Relaxed point defects in ZrGeGa2 (I4/mmm)

Each is one defect in a periodic cell, named by the atoms that it adds and removes. Nearby atoms may have rearranged, and its site needn't be the most stable one. Unless it was free, the lattice is the bulk crystal's, which may come from another functional.

One interstitial H atom (Ga4Ge2HZr2), relaxed in r2SCAN with the lattice free:
9
Lattice="-1.894 1.894 4.773 5.7548 -5.7547 -4.7164 3.9256 3.9256 0" pbc="T T T"
H 8.945 -1.111 -2.978
Ga 3.93 -1.999 -2.309
Ga 5.907 -0.022 -2.309
Ge 5.927 1.906 -0.247
Zr 3.928 -0.02 -0.001
Zr 3.991 3.842 0.165
Ge 1.992 1.916 0.343
Ga 0.095 2.033 2.564
Ga 1.875 3.813 2.564
